Relaxed crystal structures

Nb2N3 (P-4m2), relaxed in r2SCAN:
{"group": "P-4m2", "cell": {"a": 2.976, "c": 5.804}, "sites": [["Nb", "2g", 0, 0.5, 0.2431], ["N", "2g", 0, 0.5, 0.8587], ["N", "1c", 0.5, 0.5, 0.5]]}

Nb2N3 (Ia-3), relaxed in r2SCAN:
{"group": "Ia-3", "cell": {"a": 9.777}, "sites": [["Nb", "8b", 0.25, 0.25, 0.25], ["Nb", "24d", 0.4594, 0, 0.25], ["N", "48e", 0.3953, 0.1548, 0.3801]]}

Nb2N3 (Pnma), relaxed in r2SCAN:
{"group": "Pnma", "cell": {"a": 5.604, "b": 2.991, "c": 11.962}, "sites": [["Nb", "4c", 0.7542, 0.25, 0.5511], ["Nb", "4c", 0.1398, 0.25, 0.2005], ["N", "4c", 0.0147, 0.25, 0.3921], ["N", "4c", 0.148, 0.25, 0.7798], ["N", "4c", 0.8757, 0.25, 0.9316]]}
